Relaxed point defects in PGaBe2N4 (Pmn21)

Each is one defect in a periodic cell, named by the atoms that it adds and removes. Nearby atoms may have rearranged, and its site needn't be the most stable one. Unless it was free, the lattice is the bulk crystal's, which may come from another functional.

One interstitial Be atom (Be33Ga16N64P16, charge +2), loosely relaxed in r2SCAN:
129
Lattice="-5.8436 0 9.4492 5.8436 0 9.4492 -5.8436 9.9378 0" pbc="T T T"
N -1.621 1.695 1.75
N -5.845 8.972 1.665
N -4.235 6.669 1.756
N -2.926 4.282 1.93
Be -4.407 8.287 2.339
Ga -0.008 0.845 2.352
Be -1.462 3.32 2.351
P -2.927 5.878 2.351
N -2.927 0.994 4.016
N -2.927 5.96 4.016
N -1.314 3.292 4.116
N -7.152 8.263 4.122
N -4.532 8.25 4.134
N 0.006 0.706 4.294
N -5.847 5.679 4.289
Ga -2.928 9.243 4.47
Be -4.429 6.591 4.628
Be -1.424 6.59 4.628
Be -1.474 1.666 4.72
Be 1.445 1.691 4.715
Ga -2.927 4.137 4.701
P -0.009 4.077 4.727
P -5.856 9.052 4.735
Be -2.926 7.681 6.076
N -5.839 4.003 6.379
N -0.015 4.002 6.379
N -5.874 8.971 6.387
N -4.235 1.694 6.478
N -1.621 1.694 6.478
N 1.61 1.671 6.468
N -7.467 6.672 6.477
N -4.182 6.683 6.49
N -1.669 6.683 6.489
N -2.931 9.202 6.59
N -2.927 4.249 6.657
N -8.77 9.249 6.655
Ga -0.017 0.848 7.088
P -2.928 0.909 7.095
P 2.917 0.9 7.075
Be -4.406 3.298 7.091
Be -1.449 3.298 7.091
Be 1.459 3.317 7.082
Ga -5.883 5.795 7.077
Ga 0.028 5.792 7.078
Be -7.334 8.297 7.091
P -2.926 5.775 7.17
Be -4.559 8.325 7.188
Be -1.29 8.319 7.191
N -2.927 0.994 8.743
N 2.917 0.953 8.714
N -8.77 5.957 8.738
N -7.158 3.287 8.835
N -4.543 3.288 8.837
N -1.311 3.289 8.838
N 1.304 3.286 8.835
N -2.927 5.922 8.775
N -7.163 8.263 8.852
N -4.552 8.255 8.863
N -1.301 8.256 8.864
N -5.85 0.706 9.019
N -0.004 0.707 9.02
N -5.843 5.678 9.005
N -0.011 5.677 9.005
Be -4.392 1.668 9.436
Be -1.462 1.668 9.436
Be 1.459 1.659 9.441
Be 4.375 1.659 9.44
P -5.85 4.072 9.449
P -0.003 4.071 9.45
Ga 2.917 4.15 9.438
Be -7.319 6.636 9.442
Be 1.465 6.636 9.442
Ga -8.771 9.129 9.444
Ga -2.927 4.103 9.486
Be -4.398 6.622 9.469
Be -1.456 6.622 9.47
P -5.864 9.054 9.471
Ga -2.927 9.112 9.465
P 0.011 9.053 9.472
N -5.853 4 11.097
N -0.001 4 11.097
N -5.853 8.971 11.114
N -4.245 1.717 11.184
N -1.609 1.717 11.184
N 1.612 1.695 11.199
N -7.461 6.668 11.205
N -4.235 6.668 11.208
N -1.618 6.668 11.208
N -2.927 4.279 11.4
N -2.927 9.246 11.386
N -8.771 9.275 11.404
Ga -0.002 0.844 11.8
P 2.917 0.912 11.817
P -2.927 0.965 11.776
Be -4.402 3.333 11.811
Be -1.451 3.334 11.811
Be 1.452 3.32 11.799
Ga -5.843 5.798 11.789
Ga -0.009 5.799 11.789
P -2.926 5.883 11.821
Be -7.29 8.286 11.789
Be -4.392 8.293 11.814
Be -1.461 8.293 11.814
N -2.926 1.083 13.431
N -2.927 5.967 13.467
N -4.547 3.301 13.568
N -1.305 3.303 13.569
N 1.304 3.291 13.564
N -7.165 8.251 13.585
N -4.546 8.261 13.57
N -0.016 0.705 13.742
N -5.85 5.679 13.738
Be -1.455 1.691 14.164
Be 1.464 1.665 14.169
P 0.001 4.077 14.176
Ga -2.927 4.159 14.16
Be -4.373 6.64 14.167
Be -1.48 6.641 14.167
P -5.84 9.052 14.184
Ga -2.928 9.128 14.163
N -5.825 8.968 15.837
N -1.619 1.671 15.916
N -4.232 6.671 15.927
N -2.927 4.276 16.1
Ga 0.006 0.845 16.536
Be -1.469 3.318 16.532
P -2.927 5.874 16.541
Be -4.362 8.296 16.539
N -4.535 8.262 18.3

One interstitial Be atom (Be33Ga16N64P16), loosely relaxed in r2SCAN:
129
Lattice="-5.8436 0 9.4492 5.8436 0 9.4492 -5.8436 9.9378 0" pbc="T T T"
N -4.231 6.637 1.719
N -5.85 8.981 1.656
N -1.606 1.698 1.776
N -2.922 4.26 1.928
P -2.921 5.865 2.336
Be -4.44 8.263 2.305
Ga 0.003 0.832 2.368
Be -1.454 3.313 2.363
N -4.702 8.182 3.948
N -2.921 0.994 4.02
N -2.921 5.953 3.989
N -1.309 3.285 4.127
N -7.215 8.251 4.126
N -0.005 0.686 4.301
N -5.849 5.656 4.301
Ga -2.921 8.996 4.472
Be -4.393 6.65 4.646
Be -1.45 6.651 4.647
Be 1.484 1.605 4.734
Be -1.466 1.655 4.721
P 0.004 4.059 4.734
Ga -2.922 4.153 4.702
P -5.873 9.007 4.686
Be -2.923 7.94 6.155
N -5.838 3.991 6.388
N -0.004 3.99 6.388
N -5.854 8.941 6.364
N 1.629 1.638 6.5
N -4.229 1.691 6.485
N -1.613 1.691 6.484
N -7.46 6.653 6.48
N -4.184 6.716 6.491
N -1.658 6.715 6.49
N -2.921 4.276 6.656
N -8.766 9.25 6.666
Ga -0.004 0.815 7.071
P -2.921 0.909 7.1
Be -4.396 3.303 7.093
Be -1.447 3.303 7.094
Be 1.458 3.293 7.094
Ga -5.849 5.801 7.07
P -2.921 5.83 7.142
Ga 0.007 5.8 7.07
Be -7.318 8.286 7.082
P 2.922 0.886 7.201
N -2.922 9.175 7.192
Be -4.55 8.33 7.259
Be -1.294 8.33 7.257
N -2.921 0.996 8.745
N -8.765 5.938 8.732
N 2.922 1.099 8.836
N -7.139 3.295 8.846
N -4.531 3.286 8.845
N -1.312 3.287 8.845
N 1.296 3.294 8.845
N -2.921 5.937 8.766
N -7.169 8.259 8.844
N -4.595 8.211 8.924
N -1.249 8.212 8.924
N -5.843 0.696 9.012
N -0.001 0.696 9.012
N -5.833 5.672 9.006
N -0.01 5.672 9.006
Be -4.384 1.659 9.444
Be -1.459 1.66 9.444
Ga 2.921 4.131 9.44
Be -7.313 6.622 9.43
Be 1.47 6.621 9.43
Ga -8.767 9.124 9.434
Ga -2.922 9.138 9.363
Be 1.458 1.683 9.482
Be 4.386 1.683 9.481
P -5.837 4.076 9.458
Ga -2.922 4.121 9.476
P -0.005 4.076 9.458
Be -4.397 6.617 9.487
Be -1.447 6.617 9.486
P -5.868 9.044 9.479
P 0.025 9.044 9.478
N -5.838 3.993 11.106
N -0.005 3.993 11.106
N -5.837 8.982 11.106
N -4.234 1.693 11.193
N -1.61 1.692 11.193
N 1.607 1.698 11.226
N -7.455 6.637 11.168
N -4.227 6.649 11.225
N -1.615 6.649 11.225
N -2.922 4.258 11.401
N -8.765 9.242 11.365
N -2.921 9.253 11.354
Ga -0.003 0.832 11.818
P -2.922 0.909 11.798
P 2.922 0.901 11.816
Be -4.392 3.304 11.818
Be -1.451 3.304 11.819
Be 1.454 3.313 11.812
Ga -5.846 5.8 11.813
Ga 0.003 5.8 11.812
P -2.921 5.86 11.832
Be -7.247 8.263 11.755
Be -4.365 8.294 11.802
Be -1.479 8.294 11.802
N -2.921 0.959 13.437
N -6.985 8.183 13.398
N -2.921 5.924 13.477
N -4.539 3.255 13.584
N -1.304 3.256 13.584
N 1.309 3.284 13.576
N -4.47 8.25 13.575
N 0.006 0.686 13.751
N -5.837 5.656 13.751
P -5.812 9.007 14.135
Be -1.483 1.606 14.184
Be 1.467 1.655 14.17
Ga -2.921 4.118 14.169
P -0.003 4.059 14.184
Be -4.357 6.626 14.168
Be -1.485 6.627 14.168
Ga -2.921 9.14 14.179
N -5.833 8.941 15.813
N -1.627 1.638 15.949
N -4.226 6.653 15.93
N -2.921 4.255 16.107
Ga 0.007 0.814 16.521
Be -1.457 3.293 16.543
P -2.921 5.856 16.54
Be -4.369 8.285 16.531
N -4.519 8.257 18.293

One interstitial Be atom (Be33Ga16N64P16, charge -2), loosely relaxed in r2SCAN:
129
Lattice="-5.8436 0 9.4492 5.8436 0 9.4492 -5.8436 9.9378 0" pbc="T T T"
N -5.862 8.964 1.628
N -4.232 6.663 1.745
N -1.618 1.692 1.757
N -2.918 4.284 1.927
Ga -0.004 0.827 2.345
Be -4.394 8.325 2.3
Be -1.468 3.32 2.387
P -2.922 5.882 2.377
N -2.92 0.983 4.012
N -2.918 5.973 4.019
N -4.555 8.392 3.976
N -1.319 3.311 4.134
N -7.147 8.273 4.121
N -5.873 5.652 4.236
N -0.021 0.765 4.271
Be -4.497 6.743 4.575
Be -1.472 1.684 4.724
Be 1.462 1.677 4.722
P -0.002 4.085 4.744
Be -1.344 6.702 4.654
P -5.85 9.1 4.705
Ga -2.93 9.121 4.698
Ga -2.916 4.188 4.819
N -4.484 7.068 6.103
Be -2.936 6.746 6.35
N -1.377 6.905 6.255
N -5.85 3.97 6.358
N -0.004 4.009 6.391
N -5.903 9.094 6.353
N -4.239 1.649 6.474
N -1.611 1.668 6.476
N 1.62 1.732 6.484
N -7.407 6.643 6.509
N -2.915 9.294 6.634
N -2.895 3.974 6.734
N -8.758 9.229 6.664
Be -1.363 8.328 7.038
Be -4.478 8.38 7.007
P -2.921 0.895 7.085
Ga 0.004 0.889 7.085
P 2.925 0.934 7.082
Be -4.395 3.255 7.108
Be -1.451 3.263 7.103
Be 1.464 3.359 7.079
Ga -5.605 5.819 7.095
Ga -0.086 5.851 7.051
Be -7.269 8.277 7.068
P -3.379 5.402 7.534
N -2.921 0.98 8.738
N 2.923 0.982 8.737
N -8.768 5.962 8.746
N 1.32 3.281 8.844
N -7.139 8.25 8.839
N -4.527 8.211 8.827
N -1.312 8.224 8.825
N -4.563 3.228 8.899
N -1.284 3.228 8.875
N -7.161 3.277 8.855
N -5.863 0.692 9.011
N 0.024 0.688 9.016
N -0.002 5.653 9.015
N -5.902 5.663 9.132
N -2.886 5.757 9.094
Be 1.482 1.66 9.447
Be 4.366 1.661 9.449
Ga 2.925 4.162 9.437
Be 1.462 6.615 9.428
P -5.822 9.019 9.442
P -0.017 9.027 9.435
Ga -8.76 9.106 9.409
Ga -2.922 9.092 9.412
Be -4.402 1.625 9.457
Be -1.441 1.623 9.451
P -5.86 4.064 9.488
P 0.006 4.057 9.454
Be -7.312 6.615 9.454
Be -4.369 6.558 9.544
Be -1.474 6.562 9.485
Ga -2.912 3.958 9.627
N -5.846 3.959 11.142
N 0.007 3.979 11.104
N -5.825 8.957 11.09
N -4.228 1.684 11.211
N -1.607 1.689 11.203
N 1.62 1.695 11.204
N -7.465 6.676 11.217
N -1.607 6.659 11.248
N -4.229 6.661 11.273
N -8.756 9.253 11.338
N -2.92 9.24 11.367
N -2.918 4.233 11.515
Ga 0.008 0.826 11.793
P -2.916 0.901 11.813
P 2.922 0.899 11.814
Be 1.476 3.326 11.824
Ga -5.851 5.782 11.784
Ga 0.002 5.784 11.783
Be -7.294 8.309 11.783
Be -4.384 8.282 11.824
Be -1.453 8.278 11.817
Be -4.404 3.3 11.869
Be -1.436 3.303 11.857
P -2.914 5.869 11.865
N -2.917 1.003 13.455
N -2.908 5.971 13.508
N -7.134 8.339 13.495
N -4.54 3.283 13.597
N -1.297 3.275 13.573
N 1.332 3.306 13.571
N -4.531 8.275 13.573
N 0.017 0.746 13.723
N -5.804 5.661 13.705
Be -1.458 1.675 14.168
Be 1.476 1.679 14.172
P 0.009 4.074 14.181
Ga -2.913 4.154 14.171
Be -4.374 6.634 14.191
Be -1.429 6.627 14.209
P -5.832 9.087 14.166
Ga -2.915 9.118 14.179
N -5.792 9.054 15.809
N -1.615 1.726 15.93
N -4.214 6.662 15.939
N -2.914 4.284 16.113
Ga -0.009 0.867 16.529
Be -1.446 3.355 16.528
P -2.892 5.892 16.538
Be -4.386 8.288 16.515
N -4.544 8.25 18.282

One interstitial Be atom (Be33Ga16N64P16, charge -1, atomic moments summing to 0.7 μB), loosely relaxed in r2SCAN:
129
Lattice="-5.8436 0 9.4492 5.8436 0 9.4492 -5.8436 9.9378 0" pbc="T T T"
N -5.858 8.968 1.641
N -1.618 1.7 1.761
N -4.227 6.668 1.79
N -2.918 4.296 1.975
Ga -0.003 0.835 2.348
Be -4.397 8.325 2.327
Be -1.456 3.32 2.388
P -2.924 5.891 2.43
N -2.919 0.993 4.019
N -4.563 8.354 4.025
N -1.3 3.299 4.13
N -2.921 5.971 4.111
N -7.15 8.273 4.123
N -5.883 5.658 4.248
N -0.013 0.755 4.278
Be -4.576 6.732 4.61
Be -1.458 1.67 4.729
Be 1.468 1.678 4.726
P 0.012 4.079 4.744
Be -1.223 6.711 4.683
P -5.856 9.099 4.717
Ga -2.925 9.134 4.705
Ga -2.916 4.104 4.784
Be -2.902 6.56 5.898
N -4.408 7.003 6.198
N -1.419 6.838 6.311
N -5.87 3.96 6.352
N 0.006 4.002 6.389
N -5.879 9.052 6.361
N -4.239 1.641 6.478
N -1.603 1.658 6.48
N 1.618 1.725 6.488
N -7.414 6.644 6.511
N -2.912 9.292 6.642
N -2.884 3.964 6.705
N -8.755 9.227 6.667
Be -4.417 8.373 7.043
P -2.918 0.891 7.095
Ga 0.01 0.863 7.09
P 2.926 0.934 7.089
Be -4.416 3.236 7.103
Be -1.431 3.257 7.101
Be 1.469 3.35 7.089
Ga -5.692 5.792 7.114
Ga -0.063 5.833 7.066
Be -7.275 8.279 7.08
Be -1.412 8.3 7.051
P -3.466 5.374 7.416
N -2.919 0.986 8.746
N 2.924 0.99 8.743
N -8.765 5.966 8.76
N -4.53 8.237 8.833
N -1.308 8.244 8.831
N -4.561 3.247 8.888
N -7.163 3.289 8.863
N -1.286 3.255 8.868
N 1.326 3.291 8.855
N -2.898 5.858 8.903
N -7.144 8.254 8.853
N -5.856 0.699 9.02
N 0.017 0.698 9.023
N 0.005 5.665 9.024
N -5.898 5.677 9.121
Be -1.469 6.598 9.435
Be 1.468 6.624 9.448
P -0.009 9.035 9.446
Ga -8.763 9.116 9.428
Ga -2.92 9.107 9.423
Be -4.393 1.638 9.461
Be -1.448 1.642 9.453
Be 1.48 1.666 9.451
Be 4.369 1.666 9.452
P -5.858 4.07 9.488
P 0.011 4.066 9.457
Ga 2.926 4.171 9.468
Be -7.319 6.628 9.475
Be -4.375 6.603 9.506
P -5.829 9.032 9.453
Ga -2.913 4.041 9.554
N -5.844 3.972 11.138
N 0.005 3.987 11.106
N -5.829 8.965 11.101
N -4.228 1.692 11.214
N -1.61 1.694 11.206
N 1.621 1.701 11.208
N -4.224 6.67 11.243
N -1.614 6.665 11.215
N -7.468 6.676 11.262
N -2.919 9.249 11.373
N -8.759 9.254 11.362
N -2.919 4.263 11.451
Ga 0.007 0.835 11.798
P -2.918 0.908 11.816
P 2.923 0.906 11.82
Be -4.393 3.31 11.848
Be -1.447 3.312 11.834
Be 1.463 3.325 11.826
Ga -5.836 5.788 11.784
Ga -0.01 5.79 11.779
P -2.915 5.882 11.844
Be -7.291 8.314 11.801
Be -4.381 8.293 11.821
Be -1.457 8.287 11.812
N -2.918 1.002 13.461
N -2.905 5.97 13.49
N -7.125 8.322 13.522
N -4.527 3.287 13.588
N -1.312 3.282 13.559
N 1.311 3.295 13.568
N -4.528 8.274 13.575
N 0.012 0.742 13.731
N -5.78 5.661 13.709
Be -1.463 1.677 14.171
Be 1.463 1.666 14.176
P -0.009 4.068 14.178
Ga -2.914 4.159 14.178
Be -4.351 6.639 14.191
Be -1.454 6.633 14.202
P -5.825 9.088 14.178
Ga -2.916 9.125 14.18
N -5.805 9.026 15.818
N -1.613 1.719 15.933
N -4.212 6.661 15.944
N -2.916 4.284 16.118
Ga -0.011 0.847 16.536
Be -1.46 3.341 16.536
Be -4.384 8.286 16.526
P -2.899 5.887 16.551
N -4.538 8.252 18.295

One interstitial Be atom (Be33Ga16N64P16, charge +1, atomic moments summing to 0.8 μB), loosely relaxed in r2SCAN:
129
Lattice="-5.8436 0 9.4492 5.8436 0 9.4492 -5.8436 9.9378 0" pbc="T T T"
N -4.232 6.645 1.738
N -5.853 8.97 1.66
N -1.611 1.692 1.767
N -2.922 4.264 1.928
P -2.921 5.864 2.345
Be -4.441 8.262 2.317
Ga -0.002 0.832 2.367
Be -1.455 3.312 2.361
N -2.921 0.994 4.026
N -2.921 5.946 3.998
N -4.649 8.215 4.024
N -1.309 3.285 4.126
N -7.194 8.255 4.131
N -0.005 0.697 4.304
N -5.847 5.661 4.298
Ga -2.922 9.038 4.41
Be -4.407 6.618 4.642
Be -1.435 6.618 4.641
Be 1.468 1.635 4.737
Be -1.47 1.66 4.728
Ga -2.922 4.142 4.705
P 0.001 4.062 4.737
P -5.876 9.031 4.712
Be -2.921 7.782 6.085
N -5.836 3.993 6.389
N -0.008 3.993 6.389
N -5.858 8.953 6.376
N -4.227 1.689 6.49
N -1.615 1.689 6.49
N 1.621 1.657 6.493
N -7.46 6.659 6.483
N -4.184 6.692 6.495
N -1.658 6.692 6.494
N -2.922 4.258 6.662
N -8.765 9.246 6.67
N -2.921 9.2 6.852
Ga -0.007 0.829 7.083
P -2.921 0.904 7.107
P 2.923 0.885 7.135
Be -4.398 3.297 7.099
Be -1.446 3.297 7.099
Be 1.46 3.302 7.094
Ga -5.86 5.795 7.077
Ga 0.018 5.794 7.077
Be -7.319 8.287 7.09
P -2.921 5.8 7.157
Be -4.53 8.338 7.217
Be -1.313 8.338 7.218
N -8.765 5.946 8.74
N -2.921 0.988 8.755
N 2.922 1.013 8.78
N -7.146 3.287 8.847
N -4.533 3.28 8.849
N -1.311 3.281 8.85
N 1.303 3.286 8.846
N -2.921 5.926 8.773
N -4.555 8.242 8.889
N -1.289 8.243 8.889
N -7.156 8.256 8.852
N -5.843 0.699 9.021
N -0.001 0.7 9.022
N -5.832 5.671 9.011
N -0.011 5.671 9.01
Ga 2.921 4.138 9.441
Be -7.31 6.623 9.438
Be 1.467 6.622 9.438
Ga -8.766 9.115 9.443
Ga -2.923 9.129 9.443
Be -4.383 1.657 9.451
Be -1.46 1.657 9.451
Be 1.464 1.666 9.465
Be 4.38 1.667 9.465
P -5.84 4.069 9.459
Ga -2.923 4.11 9.486
P -0.003 4.069 9.458
Be -4.39 6.62 9.479
Be -1.453 6.62 9.478
P -5.856 9.047 9.476
P 0.013 9.047 9.476
N -5.841 3.988 11.107
N -0.003 3.988 11.106
N -5.834 8.97 11.11
N -4.232 1.693 11.206
N -1.611 1.692 11.206
N 1.612 1.692 11.217
N -7.454 6.645 11.187
N -4.228 6.654 11.22
N -1.614 6.654 11.22
N -2.921 4.263 11.406
N -8.765 9.241 11.394
N -2.922 9.248 11.383
Ga 0.003 0.832 11.816
P -2.922 0.918 11.806
P 2.922 0.907 11.826
Be -4.393 3.311 11.822
Be -1.451 3.311 11.822
Be 1.456 3.312 11.81
Ga -5.841 5.791 11.803
Ga -0.001 5.791 11.803
P -2.921 5.866 11.831
Be -7.246 8.262 11.767
Be -4.37 8.288 11.816
Be -1.473 8.288 11.816
N -2.921 0.969 13.463
N -2.921 5.938 13.477
N -7.038 8.215 13.474
N -4.539 3.268 13.583
N -1.305 3.269 13.584
N 1.309 3.284 13.575
N -4.492 8.254 13.58
N -5.839 5.661 13.747
N 0.006 0.696 13.753
Be -1.467 1.636 14.186
Be 1.47 1.66 14.178
Ga -2.922 4.132 14.171
P 0 4.062 14.186
Be -4.361 6.628 14.172
Be -1.482 6.629 14.172
P -5.809 9.03 14.161
Ga -2.922 9.135 14.182
N -5.829 8.953 15.825
N -1.619 1.657 15.942
N -4.227 6.659 15.933
N -2.921 4.263 16.11
Ga 0.009 0.828 16.531
Be -1.46 3.303 16.543
P -2.921 5.863 16.544
Be -4.367 8.287 16.539
N -4.532 8.254 18.301
